Relaxed structures: Pca21 HfO2(110) on R-3m SrZrN2(10-14)

2 cells of HfO2(110) on 3 of SrZrN2(10-14), with [1-10] along [20-2-1]; the film is strained by +0.4% and −2.3% in the plane and +1.0% along its normal. The learned potential PET-MAD placed the film on the substrate, for up to three pairs of terminations. DFT then relaxed up to 6 Å on each side of the interface, with the rest of the substrate held and the rest of the film rigid, and the same atoms of each slab alone.

The interface (40 Hf, 60 N, 80 O, 30 Sr and 30 Zr atoms), relaxed in r2SCAN+rVV10:
240
Lattice="0 7.0762 0 -10.1092 0 0 0 0 56" pbc="T T F"
Sr -8.425 6.736 7.454
Sr -5.055 6.736 7.454
Sr -1.685 6.736 7.454
N -6.747 1.75 7.676
N -3.377 1.75 7.676
N -0.007 1.75 7.676
Zr -8.423 3.191 7.885
Zr -5.053 3.191 7.885
Zr -1.683 3.191 7.885
N -6.745 4.767 7.894
N -3.376 4.767 7.894
N -0.006 4.767 7.894
N -8.426 3.311 9.965
N -5.057 3.311 9.965
N -1.687 3.311 9.965
Sr -10.108 1.275 10.126
Sr -6.738 1.275 10.126
Sr -3.368 1.275 10.126
Zr -6.74 4.92 10.087
Zr -3.371 4.92 10.087
Zr -0.001 4.92 10.087
N -8.426 6.377 10.25
N -5.056 6.377 10.25
N -1.687 6.377 10.25
N -6.74 4.934 12.38
N -3.37 4.934 12.38
N 0 4.934 12.38
Sr -8.424 2.919 12.542
Sr -5.055 2.919 12.542
Sr -1.685 2.919 12.542
Zr -8.424 6.458 12.542
Zr -5.055 6.458 12.542
Zr -1.685 6.458 12.542
N -6.74 0.905 12.703
N -3.37 0.905 12.703
N 0 0.905 12.703
N -8.424 6.538 14.818
N -5.055 6.538 14.818
N -1.685 6.538 14.818
Zr -6.74 0.986 14.979
Zr -3.37 0.986 14.979
Zr 0 0.986 14.979
Sr -6.74 4.524 14.979
Sr -3.37 4.524 14.979
Sr 0 4.524 14.979
N -8.424 2.51 15.14
N -5.055 2.51 15.14
N -1.685 2.51 15.14
N -6.74 1.067 17.255
N -3.37 1.067 17.255
N 0 1.067 17.255
Zr -8.424 2.591 17.417
Zr -5.055 2.591 17.417
Zr -1.685 2.591 17.417
Sr -8.424 6.129 17.417
Sr -5.055 6.129 17.417
Sr -1.685 6.129 17.417
N -6.74 4.115 17.578
N -3.37 4.115 17.578
N 0 4.115 17.578
N -8.424 2.671 19.693
N -5.055 2.671 19.693
N -1.685 2.671 19.693
Sr -6.74 0.657 19.854
Sr -3.37 0.657 19.854
Sr 0 0.657 19.854
Zr -6.74 4.195 19.854
Zr -3.37 4.195 19.854
Zr 0 4.195 19.854
N -8.424 5.719 20.015
N -5.055 5.719 20.015
N -1.685 5.719 20.015
N -6.74 4.276 22.13
N -3.37 4.276 22.13
N 0 4.276 22.13
Sr -8.424 2.262 22.292
Sr -5.055 2.262 22.292
Sr -1.685 2.262 22.292
Zr -8.424 5.8 22.292
Zr -5.055 5.8 22.292
Zr -1.685 5.8 22.292
N -6.74 0.248 22.453
N -3.37 0.248 22.453
N 0 0.248 22.453
N -8.424 5.881 24.568
N -5.055 5.881 24.568
N -1.685 5.881 24.568
Zr -6.74 0.329 24.729
Zr -3.37 0.329 24.729
Zr 0 0.329 24.729
Sr -6.74 3.867 24.729
Sr -3.37 3.867 24.729
Sr 0 3.867 24.729
N -8.424 1.853 24.89
N -5.055 1.853 24.89
N -1.685 1.853 24.89
N -10.093 0.413 27.02
N -6.745 0.417 26.973
N -3.367 0.408 27.01
Sr -5.038 5.484 27.045
Zr -8.446 1.897 27.147
Zr -5.052 1.898 27.091
Zr -1.679 1.911 27.235
N -3.3 3.475 27.248
N -6.8 3.442 27.27
Sr -8.448 5.476 27.27
Sr -1.65 5.508 27.283
N -10.064 3.425 27.542
N -5.04 2.092 29.217
Zr -6.574 3.56 29.42
Zr -3.472 3.564 29.421
N -5.084 5.014 29.411
N -1.755 2.04 29.47
Sr -6.651 0.047 29.559
Sr -3.554 0.087 29.685
N -8.412 1.938 29.686
Zr -10.063 3.339 29.788
N -8.271 5.08 29.883
N -1.898 5.143 29.955
Sr -10.101 7.024 29.991
O -6.115 0.661 31.746
O -6.502 3.403 31.737
O -3.753 3.48 31.662
O -9.054 3.432 31.842
O -1.138 0.446 31.936
O -1.288 3.329 32.039
Hf -7.817 5.066 31.978
Hf -2.385 5.156 31.999
Hf -7.752 1.783 32.121
O -8.669 6.948 32.248
O -3.591 6.932 32.205
Hf -2.561 1.813 32.283
O -6.009 5.455 33.024
O -0.749 5.395 33.171
Hf -5.173 3.62 33.445
Hf -5.215 0.156 33.537
Hf -0.134 0.134 33.734
Hf -0.077 3.519 33.696
O -3.917 1.91 33.847
O -8.949 1.836 33.888
O -6.467 1.863 33.905
O -8.419 4.626 33.948
O -3.398 4.671 33.889
O -1.398 1.802 34.04
O -3.941 6.882 35.342
O -5.85 4.091 35.372
O -8.961 6.851 35.383
O -0.874 4.088 35.461
O -1.393 6.75 35.488
O -6.432 6.774 35.466
Hf -7.68 1.448 35.63
Hf -2.692 1.448 35.664
Hf -2.698 5.124 35.748
Hf -7.68 5.122 35.762
O -8.447 3.22 36.239
O -3.389 3.225 36.272
O -5.9 1.775 36.725
O -0.858 1.764 36.729
Hf -5.193 6.953 37.232
Hf -0.138 6.953 37.232
Hf -5.183 3.534 37.364
Hf -0.128 3.534 37.364
O -8.972 5.312 37.503
O -3.918 5.312 37.503
O -8.415 0.903 37.573
O -3.36 0.903 37.573
O -6.461 5.202 37.603
O -1.407 5.202 37.603
O -8.989 3.19 39.034
O -3.934 3.19 39.034
O -5.887 0.412 39.067
O -0.833 0.412 39.067
O -6.446 3.079 39.135
O -1.392 3.079 39.135
Hf -7.71 4.858 39.274
Hf -2.656 4.858 39.274
Hf -7.72 1.438 39.406
Hf -2.665 1.438 39.406
O -8.438 6.618 39.924
O -3.384 6.618 39.924
O -5.909 5.166 40.367
O -0.855 5.166 40.367
Hf -5.193 3.271 40.884
Hf -0.138 3.271 40.884
Hf -5.183 6.928 41.017
Hf -0.128 6.928 41.017
O -8.972 1.63 41.155
O -3.918 1.63 41.155
O -8.415 4.298 41.225
O -3.36 4.298 41.225
O -6.461 1.52 41.256
O -1.407 1.52 41.256
O -5.887 3.806 42.719
O -0.833 3.806 42.719
O -8.989 6.584 42.687
O -3.934 6.584 42.687
O -6.446 6.473 42.787
O -1.392 6.473 42.787
Hf -7.71 1.176 42.926
Hf -2.656 1.176 42.926
Hf -7.72 4.832 43.058
Hf -2.665 4.832 43.058
O -8.438 2.937 43.576
O -3.384 2.937 43.576
O -5.914 1.482 44.031
O -0.859 1.482 44.031
Hf -5.169 6.648 44.489
Hf -0.115 6.648 44.489
Hf -5.205 3.275 44.636
Hf -0.15 3.275 44.636
O -8.971 5.012 44.802
O -3.916 5.012 44.802
O -8.419 0.637 44.886
O -3.365 0.637 44.886
O -6.457 4.935 44.935
O -1.402 4.935 44.935
O -5.941 0.064 46.342
O -0.886 0.064 46.342
O -9.024 2.883 46.327
O -3.969 2.883 46.327
O -6.459 2.844 46.423
O -1.404 2.844 46.423
Hf -7.749 4.561 46.738
Hf -2.694 4.561 46.738
Hf -7.732 1.187 46.777
Hf -2.678 1.187 46.777
O -8.502 6.368 47.147
O -3.447 6.368 47.147
Hf -5.146 2.947 48.065
Hf -0.092 2.947 48.065
O -6.111 4.89 48.056
O -1.057 4.89 48.056
Hf -5.215 6.746 48.112
Hf -0.16 6.746 48.112
O -9.012 1.315 48.39
O -3.957 1.315 48.39
O -8.66 4.095 48.498
O -3.605 4.095 48.498
O -6.412 1.237 48.552
O -1.358 1.237 48.552

The strained slab of Pca21 HfO2(110) alone (40 Hf and 80 O atoms), relaxed in r2SCAN+rVV10:
120
Lattice="0 7.0762 0 -10.1092 0 0 0 0 30.24" pbc="T T F"
O -8.919 3.487 6.72
O -3.865 3.487 6.72
O -6.124 0.595 6.772
O -1.069 0.595 6.772
O -6.462 3.386 6.887
O -1.407 3.385 6.887
Hf -7.652 1.76 7.203
Hf -2.598 1.76 7.203
Hf -7.712 5.047 7.153
Hf -2.657 5.048 7.153
O -8.622 6.893 7.244
O -3.568 6.893 7.244
O -5.957 5.413 8.129
O -0.902 5.412 8.129
Hf -5.206 0.142 8.538
Hf -0.151 0.142 8.538
Hf -5.182 3.522 8.49
Hf -0.128 3.522 8.491
O -8.966 1.87 8.848
O -3.912 1.87 8.848
O -6.474 1.817 8.941
O -1.42 1.817 8.941
O -8.441 4.641 8.925
O -3.386 4.641 8.925
O -8.97 6.848 10.33
O -3.916 6.848 10.33
O -5.87 4.065 10.386
O -0.816 4.065 10.386
O -6.43 6.765 10.467
O -1.376 6.765 10.467
Hf -7.716 1.432 10.631
Hf -2.662 1.432 10.631
Hf -7.684 5.129 10.774
Hf -2.63 5.129 10.774
O -8.417 3.22 11.245
O -3.362 3.22 11.244
O -5.895 1.762 11.71
O -0.841 1.762 11.71
Hf -5.179 6.946 12.205
Hf -0.124 6.946 12.205
Hf -5.169 3.526 12.337
Hf -0.114 3.526 12.337
O -8.401 0.896 12.546
O -3.347 0.896 12.546
O -8.959 5.304 12.477
O -3.904 5.304 12.477
O -6.448 5.194 12.577
O -1.393 5.194 12.577
O -5.874 0.404 14.04
O -0.819 0.404 14.04
O -8.976 3.182 14.008
O -3.921 3.182 14.008
O -6.433 3.071 14.108
O -1.378 3.071 14.108
Hf -7.697 4.851 14.247
Hf -2.642 4.851 14.247
Hf -7.706 1.43 14.379
Hf -2.651 1.43 14.379
O -8.425 6.611 14.897
O -3.37 6.611 14.897
O -5.896 5.159 15.34
O -0.841 5.159 15.34
Hf -5.179 3.264 15.857
Hf -0.124 3.264 15.857
Hf -5.169 6.92 15.99
Hf -0.114 6.92 15.99
O -8.959 1.623 16.129
O -3.904 1.623 16.129
O -6.448 1.512 16.229
O -1.393 1.512 16.229
O -8.401 4.29 16.198
O -3.347 4.29 16.198
O -5.874 3.799 17.692
O -0.819 3.799 17.692
O -8.976 6.577 17.66
O -3.921 6.577 17.66
O -6.433 6.465 17.76
O -1.378 6.465 17.76
Hf -7.697 1.169 17.899
Hf -2.642 1.169 17.899
Hf -7.706 4.825 18.032
Hf -2.651 4.825 18.032
O -8.425 2.929 18.549
O -3.37 2.929 18.549
O -5.9 1.474 19.004
O -0.845 1.474 19.004
Hf -5.156 6.641 19.462
Hf -0.101 6.641 19.462
Hf -5.191 3.267 19.609
Hf -0.137 3.267 19.609
O -8.957 5.005 19.776
O -3.903 5.005 19.776
O -8.405 0.629 19.859
O -3.351 0.629 19.859
O -6.443 4.927 19.908
O -1.388 4.927 19.908
O -5.927 0.057 21.315
O -0.873 0.057 21.315
O -9.01 2.875 21.301
O -3.955 2.875 21.301
O -6.445 2.836 21.396
O -1.39 2.836 21.396
Hf -7.735 4.554 21.711
Hf -2.681 4.554 21.711
Hf -7.719 1.179 21.75
Hf -2.664 1.179 21.75
O -8.488 6.361 22.12
O -3.434 6.361 22.12
Hf -5.133 2.94 23.038
Hf -0.078 2.94 23.038
O -6.098 4.882 23.029
O -1.043 4.882 23.029
Hf -5.201 6.739 23.086
Hf -0.147 6.739 23.086
O -8.998 1.307 23.363
O -3.944 1.307 23.363
O -6.399 1.229 23.525
O -1.344 1.229 23.525
O -8.646 4.088 23.471
O -3.592 4.088 23.471

The interface (40 Hf, 60 N, 80 O, 30 Sr and 30 Zr atoms), relaxed in r2SCAN+rVV10:
240
Lattice="0 7.0762 0 -10.1092 0 0 0 0 56" pbc="T T F"
Sr -8.425 6.736 7.096
Sr -5.055 6.736 7.096
Sr -1.685 6.736 7.096
N -6.747 1.75 7.318
N -3.377 1.75 7.318
N -0.007 1.75 7.318
Zr -8.423 3.191 7.527
Zr -5.053 3.191 7.527
Zr -1.683 3.191 7.527
N -6.745 4.767 7.536
N -3.376 4.767 7.536
N -0.006 4.767 7.536
N -8.426 3.311 9.607
N -5.057 3.311 9.607
N -1.687 3.311 9.607
Zr -6.74 4.92 9.729
Zr -3.371 4.92 9.729
Zr -0.001 4.92 9.729
Sr -10.108 1.275 9.768
Sr -6.738 1.275 9.768
Sr -3.368 1.275 9.768
N -8.426 6.377 9.892
N -5.056 6.377 9.892
N -1.687 6.377 9.892
N -6.74 4.934 12.023
N -3.37 4.934 12.023
N 0 4.934 12.023
Sr -8.424 2.919 12.184
Sr -5.055 2.919 12.184
Sr -1.685 2.919 12.184
Zr -8.424 6.458 12.184
Zr -5.055 6.458 12.184
Zr -1.685 6.458 12.184
N -6.74 0.905 12.345
N -3.37 0.905 12.345
N 0 0.905 12.345
N -8.424 6.538 14.46
N -5.055 6.538 14.46
N -1.685 6.538 14.46
Zr -6.74 0.986 14.621
Zr -3.37 0.986 14.621
Zr 0 0.986 14.621
Sr -6.74 4.524 14.621
Sr -3.37 4.524 14.621
Sr 0 4.524 14.621
N -8.424 2.51 14.783
N -5.055 2.51 14.783
N -1.685 2.51 14.783
N -6.74 1.067 16.897
N -3.37 1.067 16.897
N 0 1.067 16.897
Zr -8.424 2.591 17.059
Zr -5.055 2.591 17.059
Zr -1.685 2.591 17.059
Sr -8.424 6.129 17.059
Sr -5.055 6.129 17.059
Sr -1.685 6.129 17.059
N -6.74 4.115 17.22
N -3.37 4.115 17.22
N 0 4.115 17.22
N -8.424 2.671 19.335
N -5.055 2.671 19.335
N -1.685 2.671 19.335
Sr -6.74 0.657 19.496
Sr -3.37 0.657 19.496
Sr 0 0.657 19.496
Zr -6.74 4.195 19.496
Zr -3.37 4.195 19.496
Zr 0 4.195 19.496
N -8.424 5.719 19.658
N -5.055 5.719 19.658
N -1.685 5.719 19.658
N -6.74 4.276 21.772
N -3.37 4.276 21.772
N 0 4.276 21.772
Sr -8.424 2.262 21.934
Sr -5.055 2.262 21.934
Sr -1.685 2.262 21.934
Zr -8.424 5.8 21.934
Zr -5.055 5.8 21.934
Zr -1.685 5.8 21.934
N -6.74 0.248 22.095
N -3.37 0.248 22.095
N 0 0.248 22.095
N -8.424 5.881 24.21
N -5.055 5.881 24.21
N -1.685 5.881 24.21
Zr -6.74 0.329 24.371
Zr -3.37 0.329 24.371
Zr 0 0.329 24.371
Sr -6.74 3.867 24.371
Sr -3.37 3.867 24.371
Sr 0 3.867 24.371
N -8.424 1.853 24.533
N -5.055 1.853 24.533
N -1.685 1.853 24.533
N -6.771 0.426 26.614
N -3.37 0.396 26.64
N -10.104 0.42 26.657
Zr -5.044 1.906 26.743
Sr -5.074 5.484 26.697
Zr -8.425 1.886 26.789
Zr -1.661 1.927 26.824
N -3.329 3.449 26.848
Sr -1.667 5.503 26.873
N -6.825 3.443 26.965
Sr -8.454 5.488 26.95
N -10.1 3.442 27.148
N -5.046 2.053 28.864
N -1.706 2.033 29.097
Zr -3.487 3.541 29.052
Zr -6.601 3.576 29.116
N -5.043 4.998 29.06
Sr -3.433 0.085 29.241
Sr -6.541 0.041 29.281
Zr -0.131 3.442 29.397
N -8.384 1.938 29.464
N -8.188 5.155 29.508
N -1.811 5.006 29.588
Sr -0.091 7.074 29.627
O -3.777 3.41 31.128
O -9.343 3.617 31.402
O -1.525 0.135 31.574
O -6.629 0.299 31.583
Hf -8.041 1.795 31.617
O -6.694 3.391 31.628
Hf -8.079 5.175 31.617
Hf -2.701 5.158 31.652
O -3.996 6.985 31.666
O -9.116 6.986 31.788
Hf -2.744 1.747 31.954
O -1.562 3.361 31.999
O -6.702 5.356 33.239
Hf -5.395 6.993 33.25
O -4.149 4.992 33.339
O -9.164 2.046 33.366
O -4.111 2.105 33.366
O -1.619 5.39 33.351
Hf -0.301 7.001 33.438
Hf -5.598 3.516 33.498
O -9.215 5.085 33.508
Hf -0.412 3.533 33.621
O -1.58 1.543 33.792
O -6.562 1.614 33.79
O -3.756 0.073 34.644
O -8.783 0.09 34.728
Hf -2.966 5.332 35.114
Hf -7.949 5.354 35.167
Hf -8.037 1.862 35.258
Hf -3.047 1.859 35.289
O -6.721 3.635 35.299
O -1.686 3.606 35.332
O -6.198 6.437 35.446
O -9.263 3.521 35.509
O -4.247 3.543 35.477
O -1.167 6.435 35.47
O -6.783 1.545 36.921
O -1.728 1.545 36.921
O -9.295 1.434 37.021
O -4.24 1.434 37.021
O -8.736 5.843 36.953
O -3.681 5.843 36.953
Hf -5.504 3.214 37.161
Hf -0.45 3.214 37.161
Hf -5.513 6.87 37.293
Hf -0.459 6.87 37.293
O -6.232 4.974 37.81
O -1.178 4.974 37.81
O -8.758 3.522 38.253
O -3.703 3.522 38.253
Hf -8.041 1.627 38.771
Hf -2.987 1.627 38.771
Hf -8.031 5.284 38.903
Hf -2.977 5.284 38.903
O -6.766 7.062 39.042
O -1.712 7.062 39.042
O -6.209 2.653 39.111
O -1.154 2.653 39.111
O -9.31 6.952 39.142
O -4.255 6.952 39.142
O -8.736 2.162 40.605
O -3.681 2.162 40.605
O -6.783 4.94 40.573
O -1.728 4.94 40.573
O -9.295 4.829 40.673
O -4.24 4.829 40.673
Hf -5.504 6.608 40.813
Hf -0.45 6.608 40.813
Hf -5.513 3.188 40.945
Hf -0.459 3.188 40.945
O -6.232 1.292 41.462
O -1.178 1.292 41.462
O -8.758 6.917 41.905
O -3.703 6.917 41.905
Hf -8.041 5.021 42.423
Hf -2.987 5.021 42.423
Hf -8.031 1.602 42.555
Hf -2.977 1.602 42.555
O -6.766 3.38 42.694
O -1.712 3.38 42.694
O -9.31 3.27 42.794
O -4.255 3.27 42.794
O -6.209 6.048 42.764
O -1.154 6.048 42.764
O -6.778 1.258 44.227
O -1.723 1.258 44.227
O -9.299 1.148 44.32
O -4.245 1.148 44.32
O -8.727 5.558 44.272
O -3.672 5.558 44.272
Hf -5.496 2.936 44.436
Hf -0.441 2.936 44.436
Hf -5.494 6.54 44.577
Hf -0.439 6.54 44.577
O -6.205 4.666 45.173
O -1.151 4.666 45.173
O -8.728 3.262 45.527
O -3.673 3.262 45.527
Hf -8.052 1.356 46.062
Hf -2.998 1.356 46.062
O -6.135 2.301 46.4
O -1.08 2.301 46.4
Hf -8.032 4.941 46.387
Hf -2.977 4.941 46.387
O -6.787 6.75 46.369
O -1.733 6.75 46.369
O -9.297 6.691 46.477
O -4.243 6.691 46.477
O -8.63 1.997 47.835
O -3.575 1.997 47.835
O -6.75 4.617 48.009
O -1.696 4.617 48.009
O -9.339 4.664 48.045
O -4.284 4.664 48.045
Hf -5.571 6.277 47.965
Hf -0.517 6.277 47.965
Hf -5.358 2.766 48.115
Hf -0.303 2.766 48.115
O -5.808 0.936 48.925
O -0.754 0.936 48.925

The strained slab of Pca21 HfO2(110) alone (40 Hf and 80 O atoms), relaxed in r2SCAN+rVV10:
120
Lattice="0 7.0762 0 -10.1092 0 0 0 0 32" pbc="T T F"
O -8.338 3.879 6.949
O -3.283 3.879 6.948
Hf -7.908 2.049 7.747
Hf -2.853 2.049 7.747
O -6.822 0.154 7.827
O -1.767 0.154 7.827
O -9.287 0.206 7.866
O -4.232 0.205 7.866
Hf -8.107 5.617 7.901
Hf -3.052 5.617 7.901
O -6.11 2.792 8.042
O -1.055 2.793 8.042
O -6.782 5.199 9.384
O -1.728 5.199 9.385
O -8.661 2.526 9.469
O -3.607 2.526 9.469
O -9.327 5.142 9.491
O -4.273 5.142 9.491
Hf -5.52 6.956 9.477
Hf -0.465 6.955 9.478
Hf -5.534 3.463 9.797
Hf -0.48 3.463 9.797
O -6.194 1.556 10.356
O -1.139 1.556 10.356
O -8.725 0.146 10.678
O -3.67 0.146 10.678
Hf -8.035 5.345 11.282
Hf -2.981 5.345 11.282
Hf -8.032 1.879 11.421
Hf -2.977 1.879 11.421
O -6.783 3.668 11.543
O -1.729 3.668 11.543
O -9.313 3.56 11.639
O -4.259 3.56 11.639
O -6.201 6.323 11.591
O -1.146 6.323 11.591
O -6.793 1.542 13.063
O -1.738 1.542 13.063
O -8.745 5.84 13.095
O -3.691 5.84 13.095
O -9.305 1.431 13.163
O -4.25 1.431 13.163
Hf -5.514 3.211 13.303
Hf -0.459 3.211 13.303
Hf -5.523 6.866 13.435
Hf -0.468 6.866 13.435
O -6.242 4.971 13.952
O -1.187 4.971 13.952
O -8.767 3.519 14.395
O -3.713 3.519 14.395
Hf -8.051 1.624 14.913
Hf -2.996 1.624 14.913
Hf -8.041 5.28 15.045
Hf -2.986 5.28 15.045
O -6.776 7.059 15.184
O -1.721 7.059 15.184
O -6.218 2.65 15.253
O -1.164 2.65 15.253
O -9.319 6.949 15.284
O -4.265 6.949 15.284
O -8.745 2.159 16.747
O -3.691 2.159 16.747
O -6.793 4.936 16.715
O -1.738 4.936 16.715
O -9.305 4.825 16.816
O -4.25 4.825 16.816
Hf -5.514 6.605 16.955
Hf -0.459 6.605 16.955
Hf -5.523 3.185 17.087
Hf -0.468 3.185 17.087
O -6.242 1.289 17.604
O -1.187 1.289 17.604
O -8.767 6.913 18.047
O -3.713 6.913 18.047
Hf -8.051 5.018 18.565
Hf -2.996 5.018 18.565
Hf -8.041 1.599 18.697
Hf -2.986 1.599 18.697
O -6.776 3.377 18.836
O -1.721 3.377 18.836
O -9.319 3.267 18.936
O -4.265 3.267 18.936
O -6.218 6.045 18.906
O -1.164 6.045 18.906
O -6.787 1.255 20.369
O -1.733 1.255 20.369
O -8.736 5.555 20.413
O -3.682 5.555 20.413
O -9.309 1.144 20.462
O -4.254 1.144 20.462
Hf -5.505 2.933 20.579
Hf -0.451 2.933 20.579
Hf -5.503 6.537 20.719
Hf -0.449 6.537 20.719
O -6.215 4.663 21.315
O -1.16 4.663 21.315
O -8.737 3.259 21.669
O -3.683 3.259 21.669
Hf -8.062 1.353 22.204
Hf -3.007 1.353 22.204
O -6.144 2.297 22.542
O -1.089 2.297 22.542
Hf -8.041 4.938 22.529
Hf -2.987 4.938 22.529
O -6.797 6.747 22.511
O -1.742 6.747 22.511
O -9.307 6.688 22.619
O -4.252 6.688 22.619
O -8.639 1.993 23.977
O -3.584 1.993 23.977
Hf -5.581 6.273 24.107
Hf -0.526 6.273 24.107
O -6.76 4.614 24.151
O -1.705 4.614 24.151
O -9.348 4.66 24.187
O -4.293 4.66 24.187
Hf -5.367 2.763 24.258
Hf -0.313 2.763 24.258
O -5.818 0.933 25.067
O -0.763 0.933 25.067
